Relaxed point defects in GeCd2Se4 (I-4)

Each is one defect in a periodic cell, named by the atoms that it adds and removes. Nearby atoms may have rearranged, and its site needn't be the most stable one. Unless it was free, the lattice is the bulk crystal's, which may come from another functional.

One Se vacancy (Cd18Ge9Se35), relaxed in r2SCAN+rVV10:
62
Lattice="0 0 -11.3152 8.5753 -8.5753 -5.6576 -17.1507 0 11.3152" pbc="T T T"
Se 6.822 -7.222 -12.867
Cd 2.847 -8.566 -11.293
Ge 0.005 -5.706 -11.301
Cd 2.818 -2.826 -11.297
Se 4.282 -6.84 -9.855
Se -1.491 -6.825 -9.834
Se 1.477 -4.609 -9.804
Se -1.505 -1.086 -9.752
Cd -0.017 -8.566 -8.491
Cd -0.034 -2.859 -8.511
Cd 5.72 -8.551 -8.399
Se -3.966 -7.167 -7.172
Se 1.729 -7.104 -7.147
Se -1.76 -4.318 -7.106
Se 3.948 -4.305 -7.146
Se -4.031 -1.411 -7.12
Cd -5.375 -5.41 -5.899
Cd 0.015 -5.693 -5.661
Cd 5.644 -5.691 -5.642
Ge -8.576 -2.901 -5.611
Ge -2.82 -2.803 -5.622
Ge -8.528 -8.189 -5.256
Se -1.347 -7.454 -4.175
Se 4.265 -7.47 -4.163
Se 1.365 -3.935 -4.173
Se -7.106 -1.746 -4.155
Se -9.96 -4.107 -4.114
Se -4.266 -3.932 -4.089
Se -1.365 -1.678 -4.138
Cd -8.442 -6.162 -3.209
Cd -2.79 -5.729 -2.777
Cd 2.816 -5.702 -2.828
Se -6.91 -4.5 -1.678
Se -4.549 -7.252 -1.519
Se 1.103 -7.197 -1.469
Se -12.599 -4.229 -1.478
Se -1.076 -4.203 -1.47
Se -10.337 -1.479 -1.508
Se -4.629 -1.499 -1.485
Se 1.062 -1.227 -1.165
Cd -8.548 -2.984 -0.191
Ge -5.714 -5.78 -0.069
Ge -11.415 -5.718 -0.051
Cd -8.607 -8.533 -0.01
Cd -2.807 -2.781 0.005
Ge -11.407 -0.014 0.025
Ge -5.753 -0.024 -0.007
Se -9.954 -4.574 1.428
Se -4.27 -4.583 1.392
Se -7.254 -1.228 1.388
Se -7.177 -6.845 1.47
Se -12.925 -1.073 1.502
Cd -11.445 -2.864 2.801
Cd -5.745 -2.877 2.783
Se -7.445 -4.392 4.207
Se -15.458 -1.367 4.166
Se -9.691 -1.444 4.203
Se -9.758 -7.07 4.276
Ge -14.309 -2.824 5.65
Cd -11.417 -0.031 5.68
Se -12.837 -1.738 7.161
Cd -14.388 -0.064 8.534
